Hexagonal Na2ZnTaO4 from first principles

Na2ZnTaO4 was derived from Na2ZnVO4 (P-6m2; itself a randomly generated crystal) by replacing V by Ta.

We optimised the atoms and lattice with plane-wave PBE in GPAW, keeping the symmetry. For comparison we relaxed it with the machine-learned potential SevenNet-l3i5 and r2SCAN (VASP).

Computing times, on virtual CPUs of a shared server
Method | k-points | One run
PBE (GPAW) | 11×11×3 | 4.3 min on 2 CPUs
r2SCAN (VASP) | 11×11×3 | not given
SevenNet-l3i5 | n/a | under 1 s on 1 CPU
One run is the wall time to compute the 8-atom cell from scratch, at fixed geometry with those k-points, plus any analysis of its bands, orbitals and charges, which differs between methods.

The density of states is a broadened average over interpolated bands, and can be 20% or more from the value at the Fermi level itself.

Hexagonal, P-6m2 (No. 187), with a = 3.545 Å, c = 10.597 Å
O 2i (2/3, 1/3, 0.3193), 1b (0, 0, 1/2), 1a (0, 0, 0)
Na 2g (0, 0, 0.2378)
Ta 1f (2/3, 1/3, 1/2)
Zn 1e (2/3, 1/3, 0)

Formation energy (eV/atom): PBE gives −1.793, r2SCAN gives −2.011
Volume per atom (Å³): PBE gives 14.42, SevenNet-l3i5 gives 14.44, r2SCAN gives 13.73
Bulk modulus (GPa): SevenNet-l3i5 gives 63
Density of states at E_F (states/eV per atom): PBE gives 0.13, r2SCAN gives 0.12

It has no band gap in PBE, and the states at the Fermi level are mainly Ta d.

At 0 K, SevenNet-l3i5 finds a vibration that is very soft or unstable.